Relaxed crystal structures

NiCrOs2O8 (Cmmm), relaxed in r2SCAN:
{"group": "Cmmm", "cell": {"a": 6.241, "b": 6.387, "c": 6.173}, "sites": [["Ni", "2a", 0, 0, 0], ["Cr", "2d", 0, 0, 0.5], ["Os", "4l", 0, 0.5, 0.2499], ["O", "4i", 0, 0.3109, 0], ["O", "4j", 0, 0.3025, 0.5], ["O", "8o", 0.203, 0, 0.2563]]}

Ni2AsO6 (P312), relaxed in r2SCAN:
{"group": "P312", "cell": {"a": 4.754, "c": 4.245}, "sites": [["Ni", "1a", 0, 0, 0], ["Ni", "1d", "1/3", "2/3", 0.5], ["As", "1f", "2/3", "1/3", 0.5], ["O", "6l", 0.3545, 0.004, 0.265]]}

NiSbO4 (Cmmm), relaxed in r2SCAN:
{"group": "Cmmm", "cell": {"a": 6.31, "b": 6.455, "c": 3.077}, "sites": [["Ni", "2a", 0, 0, 0], ["Sb", "2c", 0.5, 0, 0.5], ["O", "4h", 0.1889, 0, 0.5], ["O", "4i", 0, 0.302, 0]]}
